Relaxed point defects in Th2Se5 (Pbcn)

Each is one defect in a periodic cell, named by the atoms that it adds and removes. Nearby atoms may have rearranged, and its site needn't be the most stable one. Unless it was free, the lattice is the bulk crystal's, which may come from another functional.

Br in place of one Se atom (BrSe79Th32, charge +1), relaxed in r2SCAN:
112
Lattice="-8.0277 10.7237 8.0397 -8.0277 10.7237 -8.0397 -8.0277 -10.7237 8.0397" pbc="T T T"
Se -8.991 11.859 -6.999
Se -8.027 8.041 -6.03
Th -10.018 6.933 -4.032
Th -10.032 12.307 -4.018
Se -11.047 4.229 -3.002
Se -7.048 6.484 -2.995
Se -9.001 9.603 -2.992
Se -13.023 11.841 -2.984
Se -12.023 8.039 -2.028
Se -12.982 4.223 -1.064
Se -4.977 4.245 -1.03
Se -9.001 6.485 -1.034
Se -11.063 11.842 -1.021
Se -13.029 14.954 -1.017
Th -13.962 6.91 -0.095
Th -14.039 1.581 -0.006
Th -6.005 1.583 0.009
Th -10.012 3.778 0
Th -6.034 6.939 -0.01
Th -10.026 9.147 0.002
Th -14.044 12.285 0
Th -14.065 17.657 0.006
Se -13.026 -1.122 1.027
Se -4.986 -1.122 1.034
Se -8.992 1.119 1.036
Se -7.042 4.241 1.031
Se -15.061 4.26 1.018
Se -11.061 6.487 1.03
Se -13.034 9.577 1.038
Se -17.031 11.823 1.029
Se -8.997 11.843 1.041
Se -15.075 14.947 1.032
Se -8.027 -2.683 2.01
Se -12.038 2.691 2.001
Se -4.009 2.692 2.02
Br -16.053 8.041 2.01
Se -8.026 8.04 2.01
Se -12.038 13.396 2.02
Se -11.068 -1.121 2.985
Se -3.027 -1.121 2.99
Se -15.082 1.137 2.982
Se -7.053 1.12 2.988
Se -9.003 4.241 2.987
Se -17.038 4.261 2.999
Se -13.027 6.506 2.975
Se -4.99 6.487 2.99
Se -11.056 9.598 2.995
Se -15.069 11.823 2.995
Se -17.026 14.948 2.987
Se -13.019 17.207 2.985
Th -10.036 -3.785 4.009
Th -14.059 -1.571 4.005
Th -6.014 -1.578 4.006
Th -10.039 1.584 4.009
Th -14.051 3.802 4.014
Th -6.032 3.78 4.025
Th -10.02 6.938 4.025
Th -18.055 12.285 4.017
Th -10.019 12.307 4.029
Th -14.047 14.505 4.019
Th -18.147 6.909 4.111
Th -13.957 9.174 4.107
Se -7.045 -4.236 5.044
Se -9.005 -1.126 5.049
Se -13.035 1.134 5.032
Se -11.07 4.245 5.048
Se -15.087 6.507 5.036
Se -17.017 9.578 5.038
Se -21.038 11.841 5.043
Se -11.058 -6.479 5.06
Se -19.121 4.223 5.083
Se -7.054 6.484 5.057
Se -8.995 9.602 5.06
Se -12.99 11.862 5.077
Se -8.014 -8.031 6.031
Se -12.058 -2.678 6.012
Se -16.061 2.694 6.03
Se -8.033 2.674 6.031
Se -20.085 8.038 6.047
Se -12.024 8.045 6.047
Se -16.042 13.397 6.029
Se -8.997 -4.215 7.028
Se -15.088 -1.12 6.996
Se -7.064 -1.144 7.019
Se -11.085 1.14 6.986
Se -13.016 4.246 6.998
Se -17.041 6.489 7.02
Se -9.008 6.485 7.019
Se -15.078 9.599 7.008
Se -19.079 11.842 7.007
Se -11.04 11.858 7.03
Th -10.126 -1.548 7.956
Th -14.053 1.583 8.028
Th -10.026 3.78 8.047
Th -14.048 6.939 8.045
Th -10.022 -6.925 8.051
Th -18.061 3.778 8.06
Th -18.071 9.147 8.058
Th -10.025 9.153 8.058
Se -11.051 -4.217 9.085
Se -13.025 -1.126 9.063
Se -15.075 4.24 9.067
Se -19.102 6.483 9.081
Se -11.061 6.483 9.075
Se -12.036 2.673 10.041
Se -11.045 -1.147 11.02
Se -15.076 1.12 11.023
Se -17.027 4.241 11.032
Se -13.007 6.483 11.019
Th -14.04 3.779 12.045
Th -14.056 -1.578 12.062
Se -15.082 -1.121 15.048

Sb in place of one Th atom (SbSe40Th15, charge +1, atomic moments summing to 1.3 μB), loosely relaxed in r2SCAN:
56
Lattice="-8.0277 0 -8.0397 -8.0277 0 8.0397 -8.0277 10.7237 0" pbc="T T T"
Se -8.959 1.104 -6.922
Se -9.083 4.235 -4.969
Se -13.015 6.475 -5.041
Se -7.122 1.104 -4.93
Th -13.999 3.782 -4.072
Th -9.997 1.502 -3.971
Th -10.045 6.965 -4.003
Th -14.111 9.11 -4.018
Se -10.993 4.234 -3.06
Se -12.987 1.11 -2.969
Se -5.023 1.09 -2.962
Se -15.083 6.44 -2.981
Se -17.043 9.515 -2.988
Se -8.002 2.7 -1.965
Se -16.087 2.84 -2.031
Se -12.046 8.044 -2.013
Se -10.95 1.09 -1.093
Se -12.926 4.244 -1.111
Se -3.017 1.108 -1.036
Se -4.982 4.227 -1.01
Se -17.045 6.441 -1.015
Se -9.029 6.47 -1.011
Se -15.101 9.565 -1.034
Sb -14.291 2.064 -0.249
Th -5.997 1.546 -0.003
Th -10.018 3.756 0.039
Th -14.064 6.926 -0.002
Th -6.038 6.926 0.006
Th -18.078 9.104 -0.035
Th -10.055 9.135 0.046
Th -18.104 3.771 0.07
Se -8.959 1.083 1.049
Se -7.025 4.221 1.034
Se -11.077 6.459 1.029
Se -21.081 9.613 1.027
Se -13.022 9.575 1.05
Se -15.154 4.245 1.119
Se -19.102 6.472 1.053
Se -4.011 2.62 2.019
Se -12.042 2.703 2.025
Se -16.072 8.027 2.03
Se -8.045 7.995 2.015
Se -19.2 9.586 2.881
Se -7.064 1.092 3.001
Se -8.992 4.201 2.995
Se -13.037 6.449 2.987
Se -11.067 9.56 3.003
Th -10.104 1.583 3.985
Th -14.033 3.757 4.037
Th -10.053 6.88 4.02
Th -14.036 9.102 4.042
Se -11.085 4.21 5.09
Se -15.1 6.459 5.073
Se -16.966 9.607 5.135
Se -12.051 7.994 6.031
Se -15.069 9.616 7.013

Sb in place of one Th atom (SbSe40Th15, charge -1), loosely relaxed in r2SCAN:
56
Lattice="-8.0277 0 -8.0397 -8.0277 0 8.0397 -8.0277 10.7237 0" pbc="T T T"
Se -8.984 1.122 -6.943
Se -7.11 1.11 -4.981
Se -9.088 4.246 -4.961
Se -13.006 6.477 -5.044
Th -14.02 3.771 -4.067
Th -14.071 9.145 -4.065
Th -9.997 1.499 -3.974
Th -10.036 7.045 -4.005
Se -10.976 4.249 -3.071
Se -12.994 1.13 -2.972
Se -5.024 1.094 -2.976
Se -15.073 6.471 -2.98
Se -17.035 9.53 -2.987
Se -7.998 2.693 -1.981
Se -16.066 2.794 -2.014
Se -12.044 8.056 -2.004
Se -10.983 1.11 -1.075
Se -12.913 4.258 -1.119
Se -3.011 1.106 -0.997
Se -4.968 4.208 -1.027
Se -17.046 6.473 -0.999
Se -9.009 6.461 -1.022
Se -15.096 9.569 -1.04
Sb -14.203 2.067 -0.198
Th -6.003 1.536 0.001
Th -10.013 3.746 0.033
Th -14.061 6.94 0.01
Th -6.028 6.93 0.003
Th -18.129 9.149 -0.003
Th -9.995 9.149 0.017
Th -18.09 3.769 0.054
Se -21.139 9.602 0.941
Se -8.983 1.094 1.019
Se -7.039 4.213 1.038
Se -11.07 6.471 1.035
Se -13.014 9.58 1.046
Se -15.149 4.25 1.123
Se -19.093 6.477 1.056
Se -4.016 2.636 2.019
Se -12.034 2.71 2.019
Se -8.043 7.988 2.023
Se -16.062 8.057 2.024
Se -19.188 9.591 2.907
Se -7.05 1.102 3.02
Se -8.994 4.186 3.021
Se -13.04 6.468 3.008
Se -11.057 9.556 3.005
Th -10.082 1.502 3.989
Th -14.024 3.741 4.027
Th -10.046 6.894 4.027
Th -14.057 9.147 4.087
Se -11.047 4.192 5.075
Se -15.086 6.465 5.064
Se -16.97 9.615 5.13
Se -12.037 7.996 6.026
Se -14.995 9.602 7.097

Sb in place of one Th atom (SbSe40Th15, charge -3), loosely relaxed in r2SCAN:
56
Lattice="-8.0277 0 -8.0397 -8.0277 0 8.0397 -8.0277 10.7237 0" pbc="T T T"
Se -9.122 1.089 -6.931
Se -12.063 2.726 -6.023
Se -13.019 6.497 -5.075
Se -7.185 1.077 -4.993
Se -9.043 4.162 -5.038
Th -10.007 6.951 -4.055
Th -14.058 9.189 -4.077
Th -10.071 1.63 -3.981
Th -13.97 3.791 -3.97
Se -12.954 1.118 -2.999
Se -5.004 1.134 -2.991
Se -11.057 4.438 -2.974
Se -15.049 6.506 -3.003
Se -17.06 9.559 -3.01
Se -16.064 2.741 -1.991
Se -8.02 2.72 -2.004
Se -12.019 8.111 -2.044
Se -11.039 1.104 -1.114
Se -12.961 4.1 -1.11
Se -15.092 9.594 -1.074
Se -3.036 1.131 -0.974
Se -4.974 4.233 -1.044
Se -17.045 6.5 -1.04
Se -8.98 6.492 -1.044
Th -10.095 3.779 -0.077
Th -14.001 6.913 -0.064
Th -6.024 1.586 0.004
Sb -14.248 2.031 0.041
Th -6.034 6.934 -0.002
Th -18.109 9.172 -0.014
Th -10.005 9.156 -0.006
Th -18.004 3.796 0.08
Se -21.118 9.611 0.94
Se -9.015 1.135 0.988
Se -7.068 4.238 1.034
Se -15.058 4.384 1.026
Se -19.089 6.492 1.037
Se -11.071 6.49 1.014
Se -12.999 9.596 1.034
Se -12.049 2.712 2.01
Se -8.045 8.009 2.013
Se -16.038 8.071 1.984
Se -19.15 9.601 2.908
Se -7.013 1.133 3.012
Se -9.005 4.207 3.02
Se -13.026 6.492 3.006
Se -11.049 9.558 3.017
Th -14.114 3.752 3.93
Th -10.049 1.543 3.998
Th -10.047 6.901 4.029
Th -14.048 9.174 4.055
Se -15.069 6.48 5.028
Se -11.057 4.209 5.057
Se -16.972 9.608 5.095
Se -12.044 8.011 6.025
Se -15.007 9.607 7.069

Sb in place of one Th atom (SbSe40Th15, charge -2, atomic moments summing to 0.6 μB), loosely relaxed in r2SCAN:
56
Lattice="-8.0277 0 -8.0397 -8.0277 0 8.0397 -8.0277 10.7237 0" pbc="T T T"
Se -9.065 1.106 -6.913
Se -12.048 2.703 -6.02
Se -7.156 1.093 -4.994
Se -9.033 4.284 -5.014
Se -13.015 6.477 -5.046
Th -14.066 9.163 -4.056
Th -10.025 1.571 -3.995
Th -14.009 3.768 -4.005
Th -10.036 6.989 -4.01
Se -12.943 1.108 -3.025
Se -5.013 1.109 -2.981
Se -11.033 4.295 -3.002
Se -15.068 6.484 -2.983
Se -17.045 9.54 -2.998
Se -16.049 2.718 -1.993
Se -8.007 2.707 -1.995
Se -12.041 8.065 -2.005
Se -10.997 1.094 -1.111
Se -12.973 4.231 -1.075
Se -3.019 1.113 -0.966
Se -4.97 4.219 -1.037
Se -17.046 6.483 -1.006
Se -8.999 6.47 -1.022
Se -15.098 9.568 -1.046
Sb -14.161 1.921 -0.095
Th -6.007 1.555 0.004
Th -10.056 3.747 -0.01
Th -14.054 6.915 0.005
Th -6.027 6.931 0.005
Th -10.004 9.149 0.019
Th -18.118 9.161 -0.001
Th -18.044 3.777 0.058
Se -8.995 1.105 1.012
Se -7.056 4.223 1.042
Se -19.1 6.484 1.049
Se -11.065 6.478 1.038
Se -21.118 9.603 0.957
Se -13.006 9.569 1.05
Se -15.109 4.238 1.066
Se -12.04 2.686 2.015
Se -8.037 7.998 2.023
Se -16.059 8.061 2.019
Se -19.165 9.59 2.924
Se -7.018 1.109 3.01
Se -8.998 4.185 3.023
Se -13.037 6.476 3.012
Se -11.047 9.542 3.014
Th -10.053 1.513 4.007
Th -14.059 3.739 3.985
Th -10.039 6.891 4.031
Th -14.05 9.156 4.074
Se -11.042 4.191 5.067
Se -15.076 6.474 5.064
Se -16.977 9.604 5.119
Se -12.037 8.002 6.03
Se -15.005 9.609 7.085

Sb in place of one Th atom (SbSe40Th15, atomic moments summing to 0.7 μB), loosely relaxed in r2SCAN:
56
Lattice="-8.0277 0 -8.0397 -8.0277 0 8.0397 -8.0277 10.7237 0" pbc="T T T"
Se -8.964 1.124 -6.944
Se -9.093 4.245 -4.969
Se -13.013 6.472 -5.045
Se -7.117 1.109 -4.948
Th -14.014 3.787 -4.066
Th -14.084 9.117 -4.055
Th -10.003 1.507 -3.974
Th -10.047 7.025 -4.007
Se -10.994 4.245 -3.069
Se -13.002 1.121 -2.968
Se -5.017 1.092 -2.965
Se -15.087 6.463 -2.983
Se -17.046 9.527 -2.995
Se -8.001 2.703 -1.977
Se -16.086 2.815 -2.031
Se -12.053 8.053 -2.007
Se -10.976 1.105 -1.089
Se -12.925 4.244 -1.115
Se -3.024 1.104 -1.028
Se -4.98 4.218 -1.016
Se -17.056 6.464 -1.009
Se -9.026 6.457 -1.019
Se -15.109 9.568 -1.044
Sb -14.274 2.062 -0.231
Th -6.013 1.541 0.003
Th -10.029 3.755 0.037
Th -14.067 6.931 0.002
Th -6.041 6.938 0.003
Th -18.13 9.126 -0.013
Th -10.006 9.135 0.012
Th -18.103 3.786 0.054
Se -8.974 1.086 1.027
Se -7.043 4.22 1.034
Se -11.076 6.471 1.025
Se -21.131 9.62 0.952
Se -13.013 9.583 1.049
Se -15.158 4.245 1.119
Se -19.105 6.48 1.056
Se -4.02 2.629 2.014
Se -12.043 2.7 2.02
Se -16.07 8.05 2.021
Se -8.05 7.99 2.021
Se -19.196 9.604 2.908
Se -7.067 1.097 3.016
Se -8.998 4.187 2.998
Se -13.041 6.469 2.994
Se -11.064 9.561 2.998
Th -10.088 1.534 3.983
Th -14.023 3.765 4.028
Th -10.057 6.884 4.019
Th -14.067 9.119 4.074
Se -11.071 4.197 5.074
Se -15.105 6.459 5.073
Se -16.984 9.62 5.116
Se -12.051 7.997 6.022
Se -15.026 9.611 7.087

Te in place of one Th atom (Se40TeTh15, charge +2), loosely relaxed in r2SCAN:
56
Lattice="-8.0277 0 -8.0397 -8.0277 0 8.0397 -8.0277 10.7237 0" pbc="T T T"
Se -8.964 1.166 -7.01
Se -13.007 6.465 -5.036
Se -7.057 1.124 -4.902
Se -9.136 4.241 -4.929
Th -13.983 3.781 -4.071
Th -9.974 1.479 -3.987
Th -10.048 7.03 -4.007
Th -14.085 9.11 -4.046
Se -10.985 4.226 -3.074
Se -12.952 1.094 -2.99
Se -15.054 6.445 -2.996
Se -17.023 9.51 -3
Se -4.995 1.076 -2.942
Se -16.067 2.855 -2.002
Se -12.043 8.056 -2.011
Se -8.008 2.686 -1.95
Se -10.993 1.083 -1.139
Se -3.049 1.102 -1.067
Se -12.926 4.181 -1.116
Se -4.999 4.22 -0.998
Se -17.032 6.447 -1.032
Se -9.031 6.451 -1.016
Se -15.112 9.569 -1.037
Te -14.404 2.161 -0.063
Th -6.016 1.536 0.014
Th -10.025 3.744 0.037
Th -18.178 3.811 0.035
Th -14.039 6.942 -0.028
Th -6.041 6.941 0.007
Th -18.118 9.08 -0.031
Th -9.99 9.133 0.002
Se -21.09 9.63 0.932
Se -11.054 6.462 1.008
Se -8.97 1.061 1.065
Se -7.064 4.218 1.059
Se -19.116 6.476 1.071
Se -12.995 9.577 1.054
Se -15.218 4.272 1.187
Se -4.021 2.604 2.01
Se -12.074 2.717 2
Se -16.052 7.999 2.015
Se -8.033 7.987 2.019
Se -19.203 9.623 2.892
Se -7.085 1.078 3.01
Se -8.985 4.154 3.022
Se -13.013 6.448 2.976
Se -11.035 9.547 2.965
Th -10.113 1.527 3.983
Th -10.038 6.87 4.014
Th -14.042 9.083 4.05
Th -14.007 3.774 4.096
Se -11.055 4.187 5.079
Se -15.114 6.453 5.084
Se -16.959 9.635 5.113
Se -12.041 7.975 6.007
Se -15.024 9.63 7.081

Te in place of one Th atom (Se40TeTh15), loosely relaxed in r2SCAN:
56
Lattice="-8.0277 0 -8.0397 -8.0277 0 8.0397 -8.0277 10.7237 0" pbc="T T T"
Se -8.958 1.164 -7.005
Se -13.006 6.495 -5.058
Se -7.096 1.137 -4.966
Se -9.109 4.268 -4.958
Th -14.007 3.798 -4.123
Th -14.08 9.156 -4.084
Th -9.968 1.501 -3.958
Th -10.038 7.092 -4.014
Se -10.969 4.265 -3.099
Se -5.015 1.099 -2.97
Se -13.04 1.162 -2.955
Se -15.065 6.484 -2.994
Se -17.034 9.533 -3.004
Se -7.989 2.718 -1.984
Se -16.079 2.891 -2.028
Se -12.05 8.063 -2.012
Se -10.959 1.135 -1.081
Se -12.899 4.244 -1.145
Se -15.104 9.58 -1.058
Se -3.006 1.122 -1.03
Se -4.969 4.226 -1.033
Se -17.046 6.48 -1.006
Se -9.009 6.474 -1.04
Te -14.295 2.152 -0.254
Th -6.005 1.542 -0.005
Th -9.996 3.76 0.028
Th -14.063 6.974 -0.005
Th -6.034 6.953 -0.008
Th -18.135 9.161 -0.026
Th -9.993 9.157 0.002
Th -18.15 3.805 0.057
Se -21.153 9.632 0.915
Se -8.973 1.102 1.011
Se -7.041 4.227 1.034
Se -11.073 6.478 1.015
Se -13.009 9.593 1.043
Se -15.179 4.248 1.14
Se -19.106 6.503 1.051
Se -4.01 2.614 2.017
Se -12.053 2.722 1.99
Se -8.05 7.998 2.011
Se -16.063 8.064 2.008
Se -19.207 9.613 2.875
Se -7.072 1.118 3.016
Se -8.987 4.175 3.031
Se -13.05 6.475 2.996
Se -11.05 9.584 2.998
Th -10.106 1.482 3.95
Th -14.008 3.757 4.048
Th -10.048 6.902 4.011
Th -14.064 9.157 4.081
Se -11.024 4.185 5.068
Se -15.093 6.478 5.054
Se -16.97 9.64 5.122
Se -12.038 8.005 6.008
Se -14.989 9.635 7.093

Te in place of one Th atom (Se40TeTh15, charge -2), loosely relaxed in r2SCAN:
56
Lattice="-8.0277 0 -8.0397 -8.0277 0 8.0397 -8.0277 10.7237 0" pbc="T T T"
Se -9.195 1.069 -6.873
Se -12.065 2.751 -6.039
Se -13.009 6.494 -5.084
Se -7.242 1.066 -4.971
Se -9.047 4.277 -5.016
Th -10.005 7.037 -4.052
Th -14.087 9.174 -4.079
Th -10.062 1.569 -4.001
Th -14.013 3.789 -4.042
Se -12.936 1.115 -3.094
Se -5.013 1.109 -2.994
Se -11.031 4.382 -3.023
Se -15.078 6.492 -3.004
Se -17.074 9.516 -3.019
Se -16.014 2.689 -1.97
Se -8.019 2.719 -2.004
Se -12.029 8.096 -2.039
Se -11.003 1.105 -1.158
Se -12.842 4.346 -1.225
Se -4.964 4.221 -1.071
Se -15.108 9.584 -1.086
Se -3.041 1.11 -0.959
Se -17.048 6.47 -1.004
Se -8.984 6.473 -1.046
Te -14.232 1.879 -0.068
Th -14.013 6.938 -0.052
Th -6.013 1.564 -0.008
Th -10.049 3.745 -0.029
Th -6.031 6.929 -0.014
Th -10.013 9.134 0.016
Th -18.117 9.177 -0.04
Th -18.039 3.767 0.062
Se -21.13 9.616 0.92
Se -8.993 1.11 1.001
Se -15.034 4.196 0.974
Se -7.065 4.229 1.022
Se -19.091 6.491 1.027
Se -11.063 6.457 1.043
Se -12.988 9.575 1.045
Se -12.064 2.666 1.98
Se -8.041 7.981 2.006
Se -16.043 8.066 1.983
Se -19.177 9.601 2.887
Se -7.001 1.111 2.985
Se -9.005 4.155 3.047
Se -13.055 6.443 3.005
Se -11.041 9.501 3.032
Th -10.071 1.484 3.983
Th -14.099 3.707 3.954
Th -10.042 6.865 4.029
Th -14.03 9.153 4.044
Se -15.069 6.469 5.032
Se -11.029 4.164 5.069
Se -16.959 9.624 5.107
Se -12.043 7.981 6.017
Se -14.991 9.623 7.072

Te in place of one Th atom (Se40TeTh15, charge -4, atomic moments summing to 1.3 μB), loosely relaxed in r2SCAN:
56
Lattice="-8.0277 0 -8.0397 -8.0277 0 8.0397 -8.0277 10.7237 0" pbc="T T T"
Se -9.124 1.08 -6.887
Se -12.049 2.751 -6.035
Se -9.006 4.271 -5.06
Se -13.009 6.463 -5.052
Se -7.192 1.07 -4.955
Th -14.048 9.165 -4.052
Th -10.036 1.575 -4.014
Th -10.033 6.93 -4.024
Th -14.024 3.759 -3.946
Se -12.897 1.088 -3.093
Se -5.031 1.131 -2.987
Se -11.072 4.288 -2.976
Se -15.076 6.495 -2.994
Se -17.038 9.519 -3
Se -8.017 2.744 -2.016
Se -12.034 8.073 -2.02
Se -10.958 1.083 -1.146
Se -15.082 9.575 -1.052
Se -3.046 1.125 -0.974
Se -5.01 4.24 -1.016
Se -13 4.299 -1.035
Se -17.046 6.489 -1.024
Se -9.006 6.464 -1.04
Te -14.066 1.54 0.002
Th -6.006 1.574 -0.011
Th -17.976 3.757 0.025
Th -10.092 3.757 -0.027
Th -14.047 6.881 -0.002
Th -6.019 6.979 -0.009
Th -18.098 9.174 0.002
Th -10.013 9.163 -0.006
Se -8.979 1.128 0.979
Se -7.02 4.247 0.981
Se -15.071 4.317 1.017
Se -19.076 6.472 1.032
Se -11.056 6.497 1.035
Se -21.022 9.536 1.026
Se -13.009 9.584 1.029
Se -8.026 8.019 2.007
Se -16.056 8.079 2.009
Se -11.962 2.726 2.066
Se -8.95 4.26 2.947
Se -7.004 1.127 2.977
Se -13.023 6.494 2.997
Se -11.049 9.512 3.002
Se -19.092 9.587 2.983
Th -14.067 3.746 3.917
Th -10.024 1.654 4.01
Th -10.033 6.887 4.022
Th -14.055 9.171 4.051
Se -15.073 6.466 5.028
Se -17.032 9.595 5.042
Se -11.114 4.261 5.081
Se -8.094 2.731 5.959
Se -12.037 8.014 6.022
Se -15.084 9.528 6.988

Te in place of one Th atom (Se40TeTh15, charge -3, atomic moments summing to 1.9 μB), relaxed in r2SCAN:
56
Lattice="-8.0277 0 -8.0397 -8.0277 0 8.0397 -8.0277 10.7237 0" pbc="T T T"
Se -9.1 1.092 -6.937
Se -12.049 2.722 -6.044
Se -9.016 4.26 -5.062
Se -13.015 6.457 -5.055
Se -7.151 1.084 -4.981
Th -14.05 9.156 -4.066
Th -10.035 1.558 -4.027
Th -14.041 3.762 -3.984
Th -10.042 6.938 -4.033
Se -12.941 1.097 -3.081
Se -5.021 1.122 -2.984
Se -11.072 4.271 -3.001
Se -15.088 6.497 -3.007
Se -17.041 9.541 -3.011
Se -8.026 2.717 -2.022
Se -12.039 8.069 -2.031
Se -10.991 1.089 -1.135
Se -12.997 4.328 -1.064
Se -9.016 6.454 -1.051
Se -15.092 9.583 -1.061
Se -3.043 1.12 -1
Se -5.018 4.231 -1.025
Se -17.045 6.493 -1.037
Te -14.08 1.551 -0.01
Th -6.015 1.558 -0.014
Th -18.002 3.765 0.001
Th -10.088 3.758 -0.022
Th -14.054 6.912 -0.01
Th -6.027 6.956 -0.015
Th -10.015 9.147 -0.017
Th -18.106 9.163 -0.005
Se -8.996 1.126 0.99
Se -7.027 4.236 0.982
Se -15.088 4.334 1.027
Se -19.082 6.465 1.025
Se -11.068 6.495 1.033
Se -21.03 9.506 1.027
Se -13.013 9.59 1.023
Se -8.033 8.015 1.997
Se -16.067 8.075 2.003
Se -11.972 2.738 2.069
Se -8.964 4.256 2.935
Se -7.017 1.12 2.973
Se -13.029 6.493 2.991
Se -11.052 9.535 2.987
Se -19.098 9.586 2.975
Th -14.057 3.749 3.944
Th -10.03 1.644 4.004
Th -10.041 6.901 4.011
Th -14.064 9.16 4.044
Se -15.082 6.462 5.018
Se -17.039 9.59 5.033
Se -11.11 4.26 5.079
Se -8.098 2.751 5.946
Se -12.043 8.018 6.016
Se -15.094 9.498 6.972

Te in place of one Th atom (Se40TeTh15, charge -1, atomic moments summing to 0.7 μB), loosely relaxed in r2SCAN:
56
Lattice="-8.0277 0 -8.0397 -8.0277 0 8.0397 -8.0277 10.7237 0" pbc="T T T"
Se -9.113 1.107 -6.938
Se -13.009 6.484 -5.074
Se -7.169 1.099 -4.994
Se -9.075 4.278 -4.996
Th -14.012 3.778 -4.071
Th -14.081 9.163 -4.083
Th -10.031 1.531 -4.009
Th -10.028 7.048 -4.035
Se -12.956 1.122 -3.057
Se -11.011 4.317 -3.052
Se -4.999 1.103 -2.986
Se -15.071 6.475 -3.006
Se -17.052 9.531 -3.02
Se -8.01 2.698 -2.004
Se -16.02 2.754 -1.98
Se -12.039 8.073 -2.03
Se -12.879 4.285 -1.183
Se -10.996 1.112 -1.134
Se -4.968 4.207 -1.061
Se -8.993 6.465 -1.051
Se -15.106 9.583 -1.074
Se -3.029 1.107 -0.99
Se -17.046 6.464 -1.012
Te -14.199 1.991 -0.099
Th -6.015 1.548 -0.008
Th -10.023 3.748 -0.018
Th -18.09 3.778 0.047
Th -6.03 6.929 -0.015
Th -14.038 6.953 -0.033
Th -10.005 9.133 0.007
Th -18.121 9.164 -0.039
Se -21.138 9.616 0.917
Se -8.995 1.105 1.001
Se -7.062 4.218 1.028
Se -19.101 6.491 1.033
Se -11.067 6.457 1.028
Se -13.003 9.583 1.038
Se -15.121 4.215 1.068
Se -12.067 2.695 1.969
Se -4.031 2.693 1.998
Se -8.042 7.983 2.003
Se -16.053 8.056 1.992
Se -19.184 9.597 2.879
Se -7.025 1.104 2.994
Se -9.005 4.155 3.031
Se -13.052 6.448 2.999
Se -11.045 9.53 3.001
Th -10.068 1.469 3.973
Th -14.061 3.723 4.008
Th -10.042 6.881 4.016
Th -14.038 9.151 4.054
Se -11.027 4.16 5.049
Se -15.077 6.473 5.038
Se -16.96 9.619 5.112
Se -12.038 7.988 6.008
Se -14.992 9.62 7.077

Te in place of one Th atom (Se40TeTh15, charge +1, atomic moments summing to 0.7 μB), loosely relaxed in r2SCAN:
56
Lattice="-8.0277 0 -8.0397 -8.0277 0 8.0397 -8.0277 10.7237 0" pbc="T T T"
Se -8.947 1.16 -6.991
Se -13.004 6.497 -5.057
Se -9.114 4.26 -4.959
Se -7.11 1.131 -4.95
Th -14.002 3.816 -4.125
Th -14.089 9.13 -4.07
Th -9.982 1.504 -3.969
Th -10.041 7.075 -4.016
Se -10.966 4.26 -3.103
Se -4.996 1.092 -2.964
Se -13.032 1.156 -2.965
Se -15.071 6.473 -2.991
Se -17.038 9.538 -3.003
Se -7.989 2.714 -1.98
Se -16.075 2.904 -2.03
Se -12.049 8.061 -2.013
Se -12.891 4.249 -1.151
Se -10.952 1.129 -1.094
Se -15.11 9.59 -1.056
Se -3.008 1.114 -1.044
Se -4.966 4.232 -1.034
Se -17.049 6.474 -1.009
Se -9.011 6.47 -1.04
Te -14.288 2.187 -0.251
Th -6.001 1.551 -0.006
Th -9.992 3.771 0.035
Th -14.065 6.98 -0.008
Th -6.035 6.952 -0.007
Th -18.133 9.133 -0.029
Th -9.996 9.139 0.008
Th -18.15 3.816 0.053
Se -21.141 9.643 0.918
Se -8.96 1.092 1.029
Se -7.044 4.233 1.03
Se -11.076 6.474 1.018
Se -13.001 9.602 1.049
Se -15.184 4.252 1.143
Se -19.107 6.498 1.054
Se -4.012 2.618 2.008
Se -12.061 2.73 1.985
Se -8.047 7.995 2.012
Se -16.063 8.06 2.013
Se -19.212 9.625 2.881
Se -7.076 1.11 3.007
Se -8.991 4.182 3.025
Se -13.047 6.467 2.994
Se -11.052 9.582 2.994
Th -10.106 1.51 3.954
Th -10.046 6.9 4.013
Th -14.008 3.766 4.053
Th -14.058 9.131 4.071
Se -11.032 4.194 5.065
Se -15.098 6.47 5.058
Se -16.966 9.644 5.119
Se -12.043 8.002 6.007
Se -15.004 9.637 7.092

Ta in place of one Th atom (Se40TaTh15, charge +1), relaxed in r2SCAN:
56
Lattice="-8.0277 0 -8.0397 -8.0277 0 8.0397 -8.0277 10.7237 0" pbc="T T T"
Se -9.041 1.084 -6.903
Se -12.056 2.693 -6.016
Se -16.062 8.069 -6.03
Se -8.959 4.277 -5.102
Se -13.03 6.534 -5.075
Se -7.16 1.08 -5.037
Th -9.995 1.606 -4.062
Th -14.09 3.816 -4.093
Th -10.048 6.999 -4.008
Th -14.112 9.171 -3.972
Se -5.046 1.125 -3.013
Se -13.043 1.183 -2.98
Se -11.093 4.259 -2.962
Se -15.097 6.473 -2.972
Se -17.083 9.596 -2.937
Se -8.038 2.701 -1.999
Se -12.065 8.025 -1.991
Se -15.897 2.562 -1.929
Se -12.947 4.136 -1.112
Se -4.92 4.253 -1.103
Se -3.023 1.12 -0.974
Se -11.05 1.176 -0.989
Se -17.053 6.44 -0.965
Se -8.982 6.536 -1.016
Se -15.093 9.575 -1.014
Ta -13.641 1.626 -0.385
Th -5.959 1.6 -0.063
Th -17.98 3.72 0.044
Th -9.952 3.824 0.045
Th -14.076 6.907 0.012
Th -6.026 6.97 -0.005
Th -18.083 9.129 0.019
Th -10.099 9.166 0.056
Se -14.92 3.905 0.867
Se -21.11 9.879 0.903
Se -7.017 4.254 0.998
Se -13.049 9.579 1.035
Se -8.977 1.114 1.07
Se -19.119 6.493 1.054
Se -11.091 6.471 1.055
Se -12.126 2.565 1.84
Se -16.071 8.046 2.024
Se -19.185 9.617 2.932
Se -7.096 1.107 2.951
Se -9.061 4.179 3.038
Se -13.084 6.444 3.009
Se -11.121 9.589 3.039
Th -14.097 3.72 3.933
Th -10.041 1.469 4.039
Th -10.055 6.927 4.036
Th -14.07 9.139 4.032
Se -11.054 4.178 5.031
Se -15.088 6.494 5.074
Se -16.974 9.627 5.148
Se -12.058 8.028 6.047
Se -14.944 9.884 7.08
